Relaxed structures: La2SeF2Cl2

One point defect at a time was put into La2SeF2Cl2: La vacancy; Se interstitial. The perfect cell has 28 atoms. Its lattice was held, and the atoms relaxed.

La2SeF2Cl2 (R-3m), relaxed in r2SCAN+D3(BJ)-ATM:
{"group": "R-3m", "cell": {"a": 4.195, "c": 31.325}, "sites": [["Cl", "6c", 0, 0, 0.1217], ["F", "6c", 0, 0, 0.4001], ["La", "6c", 0, 0, 0.2671], ["Se", "3a", 0, 0, 0]]}

A neutral La vacancy in La2SeF2Cl2 (R-3m), 28-atom cell, spin-polarized, relaxed in r2SCAN+D3(BJ) (doubtful: the cell, or its vacuum, may be too small for this result):
27
Lattice="8.3869 0 0 -4.1935 -7.2633 0 4.1935 2.4211 -10.385" pbc="T T T"
Se 6.421 -1.135 -10.362
Se 10.019 -0.446 -10.267
Se 8.817 1.637 -10.267
Se 0.059 -4.808 -10.066
F 4.076 -2.489 -8.87
La 6.359 -3.651 -8.292
La 4.211 0.069 -8.292
La 2.028 -3.671 -8.192
F 8.381 -2.285 -8.032
F 6.405 1.138 -8.032
F 10.533 1.239 -7.743
La 8.476 0.051 -7.485
Cl 0.117 -4.774 -6.456
Cl 4.184 -4.453 -6.508
Cl 2.429 -1.413 -6.508
Cl 6.013 -1.371 -6.411
Cl 8.529 0.082 -4.502
Cl 6.306 -3.933 -3.892
Cl 3.94 0.164 -3.892
Cl 1.943 -3.72 -3.729
La 6.189 -1.269 -3.061
F 4.181 -2.428 -2.399
La 4.138 -4.853 -2.287
La 2.06 -1.253 -2.287
F 2.499 -6.456 -2.2
F -0.148 -1.871 -2.2
F -2.427 -6.244 -1.905

A neutral La vacancy in La2SeF2Cl2 (R-3m), 28-atom cell, spin-polarized, relaxed in rVV10 (doubtful: the cell, or its vacuum, may be too small for this result):
27
Lattice="8.4712 0 0 -4.2356 -7.3363 0 4.2356 2.4454 -10.3041" pbc="T T T"
Se 6.517 -1.128 -10.249
Se 10.165 -0.445 -10.23
Se 8.933 1.69 -10.23
Se 0.019 -4.88 -10.003
F 4.103 -2.522 -8.801
La 6.413 -3.678 -8.198
La 4.257 0.057 -8.198
La 2.045 -3.71 -8.108
F 8.478 -2.319 -7.95
F 6.466 1.165 -7.95
F 10.629 1.246 -7.656
La 8.553 0.047 -7.452
Cl 0.11 -4.827 -6.367
Cl 4.216 -4.495 -6.421
Cl 2.451 -1.437 -6.421
Cl 6.079 -1.381 -6.303
Cl 8.638 0.096 -4.484
Cl 6.393 -3.992 -3.873
Cl 3.975 0.196 -3.873
Cl 1.939 -3.772 -3.724
La 6.248 -1.284 -3.09
F 4.219 -2.455 -2.434
La 4.171 -4.901 -2.29
La 2.077 -1.273 -2.29
F 2.523 -6.529 -2.205
F -0.157 -1.887 -2.205
F -2.46 -6.311 -1.85

A neutral La vacancy in La2SeF2Cl2 (R-3m), 28-atom cell, spin-polarized, relaxed in r2SCAN+D3(BJ)-ATM (doubtful: the cell, or its vacuum, may be too small for this result):
27
Lattice="8.3897 0 0 -4.1949 -7.2657 0 4.1949 2.4219 -10.4416" pbc="T T T"
Se 6.419 -1.138 -10.42
Se 10.021 -0.447 -10.315
Se 8.819 1.636 -10.315
Se 0.07 -4.804 -10.115
F 4.075 -2.491 -8.915
La 6.363 -3.651 -8.343
La 4.214 0.07 -8.343
La 2.03 -3.672 -8.229
F 8.385 -2.284 -8.076
F 6.409 1.138 -8.076
F 10.539 1.241 -7.796
La 8.48 0.052 -7.523
Cl 0.115 -4.777 -6.496
Cl 4.192 -4.456 -6.55
Cl 2.432 -1.408 -6.55
Cl 6.013 -1.372 -6.464
Cl 8.519 0.074 -4.532
Cl 6.297 -3.929 -3.913
Cl 3.941 0.153 -3.913
Cl 1.952 -3.717 -3.747
La 6.192 -1.269 -3.07
F 4.185 -2.427 -2.396
La 4.138 -4.853 -2.295
La 2.061 -1.256 -2.295
F 2.504 -6.46 -2.206
F -0.148 -1.867 -2.206
F -2.436 -6.25 -1.931

A neutral Se interstitial in La2SeF2Cl2 (R-3m), 28-atom cell, relaxed in r2SCAN+D3(BJ):
{"group": "C2/m", "cell": {"a": 14.527, "b": 8.387, "c": 11.458, "beta": 115.0}, "sites": [["Cl", "4i", 0.1234, 0, 0.3799], ["Cl", "4i", 0.1291, 0.5, 0.3744], ["Cl", "8j", 0.1379, 0.2546, 0.6203], ["F", "4i", 0.0995, 0.5, 0.7835], ["F", "4i", 0.1032, 0, 0.761], ["F", "8j", 0.1397, 0.2429, 0.1994], ["La", "4i", 0.2203, 0.5, 0.1894], ["La", "4i", 0.2337, 0, 0.2138], ["La", "8j", 0.0165, 0.2534, 0.7711], ["Se", "2b", 0, 0.5, 0], ["Se", "4e", 0.25, 0.25, 0], ["Se", "4i", 0.0605, 0, 0.9623]]}

A neutral Se interstitial in La2SeF2Cl2 (R-3m), 28-atom cell, relaxed in rVV10:
{"group": "C2/m", "cell": {"a": 14.673, "b": 8.471, "c": 11.406, "beta": 115.39}, "sites": [["Cl", "4i", 0.1263, 0.5, 0.8846], ["Cl", "4i", 0.1322, 0, 0.879], ["Cl", "8j", 0.1337, 0.2451, 0.1134], ["F", "4i", 0.0973, 0, 0.2805], ["F", "4i", 0.1005, 0.5, 0.2546], ["F", "8j", 0.1424, 0.2568, 0.7033], ["La", "4i", 0.2223, 0, 0.6922], ["La", "4i", 0.2372, 0.5, 0.72], ["La", "8j", 0.0137, 0.2469, 0.2669], ["Se", "2c", 0, 0, 0.5], ["Se", "4f", 0.25, 0.25, 0.5], ["Se", "4i", 0.0626, 0.5, 0.4637]]}

A neutral Se interstitial in La2SeF2Cl2 (R-3m), 28-atom cell, relaxed in r2SCAN+D3(BJ)-ATM:
{"group": "C2/m", "cell": {"a": 14.531, "b": 8.39, "c": 11.51, "beta": 114.89}, "sites": [["Cl", "4i", 0.1227, 0, 0.3788], ["Cl", "4i", 0.1283, 0.5, 0.3732], ["Cl", "8j", 0.1387, 0.2545, 0.6218], ["F", "4i", 0.1001, 0.5, 0.7844], ["F", "4i", 0.1038, 0, 0.7622], ["F", "8j", 0.1392, 0.2429, 0.1987], ["La", "4i", 0.2198, 0.5, 0.1888], ["La", "4i", 0.2333, 0, 0.213], ["La", "8j", 0.0171, 0.2533, 0.7721], ["Se", "2b", 0, 0.5, 0], ["Se", "4e", 0.25, 0.25, 0], ["Se", "4i", 0.0606, 0, 0.9625]]}
